Relaxed surfaces of AgV2O6 (P-1)

Miller indices refer to the conventional cell with roughly a = 5.1 Å, b = 3.6 Å, c = 6.9 Å, alpha = 90.5°, beta = 110.5°, gamma = 110.8°. A slab's termination, or an adsorbate's site, needn't be the most stable one. Unless it was free, the lattice is the bulk crystal's, which may come from another functional.

A (101) slab with H added as an adsorbate (6 Ag, 1 H, 36 O and 12 V atoms, net moment 3 μB), relaxed in r2SCAN+U with the first 16 atoms held:
55
Lattice="7.1844 0 0 2.0708 9.4235 0 0 0 24.001" pbc="T T F"
O 1.852 6.634 6.033
O 5.446 6.633 6.033
O 3.603 1.906 6.992
O 7.195 1.907 6.995
O 1.857 3.916 7.416
O 5.45 3.916 7.417
V 1.852 6.005 7.481
V 5.444 6.005 7.481
V 3.675 3.405 7.742
V 7.268 3.406 7.744
O 3.65 5.445 7.655
O 7.242 5.445 7.658
Ag 5.517 9.411 7.803
Ag 9.111 9.411 7.804
O 1.859 7.456 8.5
O 5.448 7.456 8.5
O 1.65 0.491 9.198
O 5.185 0.49 9.189
O 3.692 3.07 9.367
O 7.282 3.071 9.365
O 5.43 5.406 9.903
O 1.849 5.411 10.146
V 1.845 7.012 10.439
O 3.621 7.435 10.563
O 7.265 7.412 10.558
V 5.442 6.927 10.675
V 1.61 0.092 10.812
V 5.169 0.127 10.82
Ag 1.721 3.445 10.809
Ag 5.3 3.535 10.755
O 5.463 8.982 10.927
O 9.045 9.079 10.91
O 1.637 1.576 11.618
O 5.142 1.641 11.56
O 6.909 3.942 12.161
O 3.334 3.956 12.198
O 5.403 6.474 12.264
O 1.825 6.927 12.45
H 1.793 7.898 12.581
O 7.225 8.98 13.034
O 3.669 8.93 13.101
V 3.344 3.562 13.812
V 6.932 3.572 13.786
Ag 3.681 6.939 13.781
Ag 7.054 6.999 13.763
O 3.37 1.547 13.92
O 6.968 1.523 13.865
V 1.574 0.974 14.089
V 5.172 0.987 14.083
O 5.173 3.049 14.12
O 1.562 3.078 14.121
O 6.958 5.057 14.549
O 3.454 5.032 14.601
O 5.186 0.364 15.531
O 1.559 0.405 15.559

A (101) slab with H added as an adsorbate (6 Ag, 1 H, 36 O and 12 V atoms, net moment 0.3 μB), relaxed in r2SCAN+U with the first 16 atoms held:
55
Lattice="7.1844 0 0 2.0708 9.4235 0 0 0 24.001" pbc="T T F"
O 1.852 6.634 6.033
O 5.446 6.633 6.033
O 3.603 1.906 6.992
O 7.195 1.907 6.995
O 1.857 3.916 7.416
O 5.45 3.916 7.417
V 1.852 6.005 7.481
V 5.444 6.005 7.481
V 3.675 3.405 7.742
V 7.268 3.406 7.744
O 3.65 5.445 7.655
O 7.242 5.445 7.658
Ag 5.517 9.411 7.803
Ag 9.111 9.411 7.804
O 1.859 7.456 8.5
O 5.448 7.456 8.5
O 1.64 0.511 9.193
O 5.178 0.48 9.174
O 3.689 3.065 9.362
O 7.288 3.054 9.364
O 5.422 5.412 9.899
O 1.854 5.407 10.127
V 1.837 7.006 10.45
O 3.62 7.437 10.55
O 7.262 7.406 10.552
V 5.435 6.928 10.68
V 1.602 0.085 10.803
V 5.164 0.127 10.811
Ag 1.704 3.442 10.809
Ag 5.303 3.538 10.758
O 5.459 8.984 10.921
O 9.036 9.074 10.887
O 1.608 1.572 11.624
O 5.156 1.636 11.551
O 3.314 3.941 12.176
O 6.903 3.964 12.176
O 5.399 6.486 12.271
O 1.809 6.923 12.432
H 8.865 7.883 12.588
O 3.647 8.952 13.047
O 7.237 8.969 13.045
Ag 3.639 6.981 13.746
V 3.332 3.577 13.799
V 6.917 3.575 13.796
Ag 7.008 6.995 13.826
O 3.359 1.545 13.89
O 6.956 1.539 13.883
V 1.57 0.987 14.071
V 5.158 0.988 14.08
O 1.561 3.081 14.123
O 5.147 3.056 14.109
O 6.94 5.039 14.59
O 3.433 5.068 14.554
O 1.567 0.371 15.522
O 5.158 0.389 15.537

A (101) slab with H added as an adsorbate (6 Ag, 1 H, 36 O and 12 V atoms, net moment 1 μB), relaxed in r2SCAN+U with the first 16 atoms held:
55
Lattice="7.1844 0 0 2.0708 9.4235 0 0 0 24.001" pbc="T T F"
O 1.852 6.634 6.033
O 5.446 6.633 6.033
O 3.603 1.906 6.992
O 7.195 1.907 6.995
O 1.857 3.916 7.416
O 5.45 3.916 7.417
V 1.852 6.005 7.481
V 5.444 6.005 7.481
V 3.675 3.405 7.742
V 7.268 3.406 7.744
O 3.65 5.445 7.655
O 7.242 5.445 7.658
Ag 5.517 9.411 7.803
Ag 9.111 9.411 7.804
O 1.859 7.456 8.5
O 5.448 7.456 8.5
O 1.623 0.454 9.156
O 5.224 0.451 9.16
O 3.681 3.057 9.366
O 7.269 3.052 9.363
O 5.44 5.426 9.939
O 1.852 5.432 9.954
O 3.656 7.439 10.648
O 7.251 7.439 10.642
Ag 1.752 3.509 10.734
Ag 5.341 3.516 10.73
V 5.451 6.932 10.742
V 1.608 0.084 10.789
V 5.2 0.082 10.793
V 1.86 6.934 10.756
O 5.47 9.014 10.926
O 9.064 9.017 10.937
O 1.627 1.587 11.57
O 5.208 1.602 11.56
O 3.366 3.983 12.208
O 7.009 3.974 12.173
O 5.429 6.498 12.347
O 1.828 6.5 12.367
O 3.691 8.917 13.138
O 7.271 8.978 13.075
V 3.486 3.585 13.789
V 6.93 3.6 13.765
Ag 3.617 6.929 13.797
Ag 7.192 6.988 13.761
O 3.369 1.595 13.879
O 7.061 1.593 13.853
V 5.219 0.999 14.018
V 1.619 0.909 14.097
O 5.22 3.078 14.072
O 1.616 3.199 14.435
O 7.002 5.041 14.601
O 3.485 5.005 14.661
H 1.609 3.634 15.3
O 5.228 0.474 15.505
O 1.609 0.381 15.586

A (101) slab with H added as an adsorbate (6 Ag, 1 H, 36 O and 12 V atoms, net moment 1 μB), relaxed in r2SCAN+U with the first 16 atoms held:
55
Lattice="7.1844 0 0 2.0708 9.4235 0 0 0 24.001" pbc="T T F"
O 1.852 6.634 6.033
O 5.446 6.633 6.033
O 3.603 1.906 6.992
O 7.195 1.907 6.995
O 1.857 3.916 7.416
O 5.45 3.916 7.417
V 1.852 6.005 7.481
V 5.444 6.005 7.481
V 3.675 3.405 7.742
V 7.268 3.406 7.744
O 3.65 5.445 7.655
O 7.242 5.445 7.658
Ag 5.517 9.411 7.803
Ag 9.111 9.411 7.804
O 1.859 7.456 8.5
O 5.448 7.456 8.5
O 1.626 0.444 9.148
O 5.225 0.452 9.153
O 3.683 3.066 9.37
O 7.264 3.051 9.361
O 5.444 5.426 9.942
O 1.853 5.438 9.956
O 3.66 7.436 10.649
O 7.256 7.439 10.637
Ag 1.731 3.524 10.739
Ag 5.338 3.519 10.739
V 5.457 6.937 10.734
V 1.608 0.086 10.786
V 5.203 0.084 10.788
V 1.863 6.937 10.761
O 5.473 9.02 10.92
O 9.065 9.015 10.922
O 1.612 1.6 11.546
O 5.22 1.603 11.551
O 3.366 3.946 12.236
O 6.961 3.969 12.196
O 5.444 6.511 12.344
O 1.832 6.498 12.372
O 3.674 8.973 13.081
O 7.295 8.978 13.057
Ag 7.189 6.998 13.745
O 3.418 1.572 13.782
V 3.362 3.451 13.78
V 6.956 3.604 13.8
Ag 3.648 6.987 13.775
O 7.038 1.581 13.881
V 1.616 0.971 14.039
V 5.257 0.991 14.034
O 5.202 3.061 14.142
O 1.643 3.19 14.163
O 6.95 5.07 14.608
O 3.655 5.03 14.76
H 4.453 4.977 15.303
O 1.674 0.441 15.525
O 5.198 0.432 15.508

A (101) slab with H added as an adsorbate (6 Ag, 1 H, 36 O and 12 V atoms, net moment 1 μB), relaxed in r2SCAN+U with the first 16 atoms held:
55
Lattice="7.1844 0 0 2.0708 9.4235 0 0 0 24.001" pbc="T T F"
O 1.852 6.634 6.033
O 5.446 6.633 6.033
O 3.603 1.906 6.992
O 7.195 1.907 6.995
O 1.857 3.916 7.416
O 5.45 3.916 7.417
V 1.852 6.005 7.481
V 5.444 6.005 7.481
V 3.675 3.405 7.742
V 7.268 3.406 7.744
O 3.65 5.445 7.655
O 7.242 5.445 7.658
Ag 5.517 9.411 7.803
Ag 9.111 9.411 7.804
O 1.859 7.456 8.5
O 5.448 7.456 8.5
O 1.622 0.492 9.158
O 5.215 0.46 9.15
O 3.689 3.052 9.363
O 7.283 3.059 9.364
O 1.848 5.427 9.959
O 5.42 5.427 9.956
O 7.237 7.447 10.617
O 3.649 7.466 10.647
Ag 5.312 3.521 10.749
V 1.844 6.938 10.744
V 5.444 6.942 10.736
V 1.595 0.082 10.769
V 5.193 0.088 10.782
Ag 1.728 3.515 10.78
O 5.457 9.037 10.931
O 9.052 9.018 10.918
O 1.567 1.57 11.619
O 5.219 1.601 11.556
O 3.373 4.033 12.152
O 6.921 3.955 12.167
O 5.434 6.54 12.348
O 1.796 6.522 12.353
O 7.268 8.975 13.059
O 3.647 8.977 13.167
O 3.354 1.545 13.747
Ag 7.179 6.992 13.729
V 3.37 3.601 13.752
V 6.95 3.599 13.78
Ag 3.6 6.935 13.801
V 1.592 1.037 13.935
V 5.154 0.997 14.022
O 7.013 1.5 13.98
O 1.579 3.108 14.017
O 5.182 3.036 14.074
O 3.435 4.998 14.631
O 6.988 5.071 14.554
O 4.984 0.455 15.508
O 1.807 0.605 15.633
H 2.72 0.512 15.951

A (101) slab (6 Ag, 36 O and 12 V atoms), relaxed in r2SCAN+U with the first 16 atoms held:
54
Lattice="7.1844 0 0 2.0708 9.4235 0 0 0 24.001" pbc="T T F"
O 1.852 6.634 6.033
O 5.446 6.633 6.033
O 3.603 1.906 6.992
O 7.195 1.907 6.995
O 1.857 3.916 7.416
O 5.45 3.916 7.417
V 1.852 6.005 7.481
V 5.444 6.005 7.481
V 3.675 3.405 7.742
V 7.268 3.406 7.744
O 3.65 5.445 7.655
O 7.242 5.445 7.658
Ag 5.517 9.411 7.803
Ag 9.111 9.411 7.804
O 1.859 7.456 8.5
O 5.448 7.456 8.5
O 1.627 0.444 9.134
O 5.219 0.443 9.133
O 3.69 3.054 9.36
O 7.284 3.055 9.362
O 1.846 5.428 9.964
O 5.437 5.428 9.964
O 3.65 7.43 10.616
O 7.242 7.43 10.615
Ag 1.726 3.517 10.75
Ag 5.317 3.516 10.747
V 1.852 6.946 10.718
V 5.444 6.946 10.717
V 1.597 0.085 10.781
V 5.189 0.085 10.781
O 5.462 9.023 10.883
O 9.054 9.024 10.884
O 1.605 1.604 11.533
O 5.195 1.605 11.531
O 3.353 3.981 12.138
O 6.942 3.979 12.137
O 1.822 6.585 12.364
O 5.414 6.586 12.364
O 3.663 8.997 13.003
O 7.253 9 12.996
Ag 3.594 7.042 13.694
Ag 7.184 7.045 13.692
O 3.393 1.589 13.839
O 6.985 1.587 13.836
V 3.366 3.627 13.755
V 6.958 3.627 13.754
V 1.597 1.028 14.017
V 5.191 1.028 14.015
O 1.593 3.118 14.08
O 5.186 3.116 14.082
O 3.44 5.126 14.507
O 7.031 5.127 14.504
O 1.596 0.41 15.468
O 5.191 0.401 15.462
